Relaxed structures: P63/mmc Mg(10-11) on I4/mmm ZrH2(101)

6 cells of Mg(10-11) on 11 of ZrH2(101), with [1-210] along [1-5-1]; the film is strained by +0.5% and −2.4% in the plane and +0.7% along its normal. The learned potential PET-MAD placed the film on the substrate, for up to three pairs of terminations. DFT then relaxed up to 6 Å on each side of the interface, with the rest of the substrate held and the rest of the film rigid, and the same atoms of each slab alone.

The interface (H88Mg60Zr44), relaxed in r2SCAN+rVV10:
192
Lattice="-2.2132 -8.9458 0 11.4724 -2.9819 0 0 0 35.84" pbc="T T F"
H 6.859 -10.439 7.013
H -1.283 -7.457 7.013
H 2.047 -7.457 7.013
H 5.377 -7.457 7.013
H 8.707 -7.457 7.013
H 0.565 -4.475 7.013
H 3.895 -4.475 7.013
H 7.225 -4.475 7.013
H 10.555 -4.475 7.013
H 2.412 -1.493 7.013
H 5.742 -1.493 7.013
Zr 1.896 -9.432 7.877
Zr 5.226 -9.432 7.877
Zr 8.556 -9.432 7.877
Zr 0.414 -6.45 7.877
Zr 3.744 -6.45 7.877
Zr 7.074 -6.45 7.877
Zr 10.404 -6.45 7.877
Zr 2.261 -3.468 7.877
Zr 5.591 -3.468 7.877
Zr 8.921 -3.468 7.877
Zr 0.779 -0.486 7.877
H 8.358 -11.375 8.537
H 0.216 -8.393 8.537
H 3.546 -8.393 8.537
H 6.876 -8.393 8.537
H -1.266 -5.411 8.537
H 2.064 -5.411 8.537
H 5.394 -5.411 8.537
H 8.724 -5.411 8.537
H 0.581 -2.43 8.537
H 3.911 -2.429 8.537
H 7.241 -2.429 8.537
H 1.67 -9.294 9.905
H 5 -9.294 9.905
H 8.33 -9.294 9.905
H 0.187 -6.312 9.905
H 3.517 -6.312 9.905
H 6.848 -6.312 9.905
H 10.177 -6.312 9.905
H 2.035 -3.33 9.905
H 5.365 -3.33 9.905
H 8.695 -3.33 9.905
H 0.553 -0.348 9.905
Zr 8.139 -11.238 10.663
Zr -0.003 -8.256 10.663
Zr 3.327 -8.256 10.663
Zr 6.657 -8.256 10.663
Zr 9.987 -8.256 10.663
Zr 1.845 -5.274 10.663
Zr 5.175 -5.274 10.663
Zr 8.505 -5.274 10.663
Zr 0.362 -2.292 10.663
Zr 3.693 -2.292 10.663
Zr 7.023 -2.292 10.663
H 3.146 -10.207 11.346
H 6.476 -10.207 11.346
H -1.667 -7.224 11.346
H 1.663 -7.225 11.346
H 4.993 -7.225 11.346
H 8.323 -7.225 11.346
H 0.181 -4.243 11.346
H 3.511 -4.243 11.346
H 6.841 -4.243 11.346
H 10.171 -4.243 11.346
H 2.029 -1.261 11.346
H 7.953 -11.125 12.728
H -0.187 -8.147 12.725
H 3.143 -8.142 12.728
H 6.469 -8.141 12.73
H 9.795 -8.14 12.736
H 1.648 -5.152 12.737
H 4.973 -5.159 12.74
H 8.303 -5.155 12.737
H 0.158 -2.183 12.737
H 3.496 -2.179 12.732
H 6.829 -2.186 12.73
Zr 2.945 -10.093 13.417
Zr 6.272 -10.089 13.411
Zr 9.62 -10.09 13.42
Zr 1.467 -7.097 13.415
Zr 4.798 -7.101 13.43
Zr 8.117 -7.093 13.425
Zr -0.03 -4.12 13.439
Zr 3.295 -4.116 13.434
Zr 6.62 -4.126 13.436
Zr 9.954 -4.124 13.427
Zr 1.809 -1.147 13.417
H 1.296 -9.068 14.097
H 4.627 -9.067 14.13
H 7.967 -9.066 14.101
H 3.151 -6.081 14.142
H 8.309 -3.103 14.137
H 0.166 -0.125 14.132
H -0.176 -6.08 14.158
H 6.476 -6.08 14.18
H 9.797 -6.082 14.163
H 1.649 -3.101 14.174
H 4.977 -3.103 14.155
H 2.829 -10.01 15.507
H 6.168 -10.011 15.494
H 9.554 -10.009 15.499
H 1.406 -7.031 15.49
H 4.756 -7.037 15.506
H 8.054 -7.045 15.504
H -0.103 -4.074 15.525
H 3.203 -4.071 15.525
H 6.503 -4.08 15.531
H 9.833 -4.066 15.521
H 1.671 -1.087 15.51
Zr 1.119 -8.983 16.155
Zr 4.523 -8.967 16.219
Zr 7.883 -9.009 16.179
Zr 8.131 -3.014 16.217
Zr 0.02 -0.015 16.218
Zr -0.219 -6.019 16.277
Zr 3.114 -6.049 16.256
Zr 6.412 -6.04 16.318
Zr 9.717 -6.041 16.287
Zr 1.519 -3.039 16.288
Zr 4.846 -3.019 16.261
H 7.628 -10.95 16.793
H 2.839 -8.008 16.824
H 3.207 -1.984 16.813
H -0.485 -7.973 16.896
H 6.251 -8.014 16.903
H 9.572 -8.014 16.854
H 1.483 -5.01 16.915
H 4.778 -4.987 16.903
H 8.091 -4.976 16.864
H -0.091 -1.973 16.905
H 6.529 -1.968 16.887
Mg 7.247 -10.745 18.794
Mg 1.897 -7.704 18.797
Mg 3.283 -1.805 18.825
Mg 7.917 -7.666 18.874
Mg -1.249 -7.338 18.945
Mg 2.453 -4.717 18.887
Mg 8.559 -4.747 18.859
Mg 4.133 -10.384 18.968
Mg 4.836 -7.258 18.979
Mg -0.551 -4.287 19.034
Mg 5.535 -4.33 19.034
Mg 0.203 -1.4 19.001
Mg 0.125 -9.137 21.215
Mg 6.187 -9.139 21.21
Mg 0.761 -6.152 21.219
Mg 6.852 -6.132 21.235
Mg 1.531 -3.151 21.244
Mg 7.686 -3.164 21.24
Mg 8.537 -11.461 21.518
Mg 3.157 -8.475 21.526
Mg 9.216 -8.473 21.542
Mg 3.814 -5.49 21.527
Mg 9.933 -5.493 21.51
Mg 4.612 -2.514 21.512
Mg 4.511 -10.38 23.632
Mg -0.856 -7.398 23.632
Mg 5.249 -7.398 23.632
Mg -0.119 -4.416 23.632
Mg 5.986 -4.416 23.632
Mg 0.619 -1.434 23.632
Mg 1.454 -9.576 24.013
Mg 7.559 -9.576 24.013
Mg 2.192 -6.594 24.013
Mg 8.297 -6.594 24.013
Mg 2.93 -3.612 24.013
Mg 9.035 -3.613 24.013
Mg 8.968 -11.54 26.066
Mg 3.601 -8.558 26.066
Mg 9.706 -8.558 26.066
Mg 4.339 -5.577 26.066
Mg 10.444 -5.577 26.066
Mg 5.076 -2.595 26.066
Mg 5.919 -10.727 26.451
Mg 0.552 -7.745 26.451
Mg 6.657 -7.745 26.451
Mg 1.29 -4.763 26.451
Mg 7.395 -4.763 26.451
Mg 2.027 -1.781 26.451
Mg 1.954 -9.721 28.54
Mg 8.059 -9.721 28.54
Mg 2.691 -6.739 28.54
Mg 8.796 -6.739 28.54
Mg 3.429 -3.757 28.54
Mg 9.534 -3.757 28.54
Mg -1.118 -8.881 28.856
Mg 4.987 -8.88 28.856
Mg -0.38 -5.899 28.856
Mg 5.725 -5.899 28.856
Mg 0.358 -2.917 28.856
Mg 6.463 -2.917 28.856

The strained slab of P63/mmc Mg(10-11) alone (Mg60), relaxed in r2SCAN+rVV10:
60
Lattice="-2.2132 -8.9458 0 11.4724 -2.9819 0 0 0 24" pbc="T T F"
Mg 7.103 -11.103 6.967
Mg 1.736 -8.121 6.967
Mg 7.841 -8.121 6.967
Mg 2.473 -5.139 6.967
Mg 8.578 -5.139 6.967
Mg 3.211 -2.157 6.967
Mg 4.03 -10.265 7.281
Mg -1.338 -7.283 7.281
Mg 4.767 -7.283 7.281
Mg -0.6 -4.301 7.281
Mg 5.505 -4.301 7.281
Mg 0.138 -1.319 7.281
Mg 0.061 -9.258 9.37
Mg 6.166 -9.258 9.37
Mg 0.798 -6.276 9.37
Mg 6.903 -6.276 9.37
Mg 1.536 -3.294 9.37
Mg 7.641 -3.294 9.37
Mg 8.485 -11.431 9.757
Mg 3.117 -8.449 9.757
Mg 9.223 -8.449 9.757
Mg 3.855 -5.467 9.757
Mg 9.96 -5.467 9.757
Mg 4.593 -2.485 9.757
Mg 4.522 -10.414 11.809
Mg -0.845 -7.432 11.809
Mg 5.26 -7.432 11.809
Mg -0.107 -4.45 11.809
Mg 5.998 -4.45 11.809
Mg 0.63 -1.468 11.809
Mg 1.465 -9.611 12.19
Mg 7.57 -9.611 12.19
Mg 2.203 -6.629 12.19
Mg 8.308 -6.629 12.19
Mg 2.941 -3.647 12.19
Mg 9.046 -3.647 12.19
Mg 8.979 -11.575 14.243
Mg 3.612 -8.593 14.243
Mg 9.717 -8.593 14.243
Mg 4.35 -5.611 14.243
Mg 10.455 -5.611 14.243
Mg 5.088 -2.629 14.243
Mg 5.93 -10.761 14.629
Mg 0.563 -7.779 14.629
Mg 6.668 -7.779 14.629
Mg 1.301 -4.797 14.629
Mg 7.406 -4.797 14.629
Mg 2.038 -1.815 14.629
Mg 1.965 -9.755 16.717
Mg 8.07 -9.755 16.717
Mg 2.702 -6.773 16.717
Mg 8.808 -6.773 16.717
Mg 3.44 -3.792 16.717
Mg 9.545 -3.792 16.717
Mg -1.107 -8.915 17.033
Mg 4.998 -8.915 17.033
Mg -0.369 -5.933 17.033
Mg 5.736 -5.933 17.033
Mg 0.369 -2.951 17.033
Mg 6.474 -2.951 17.033
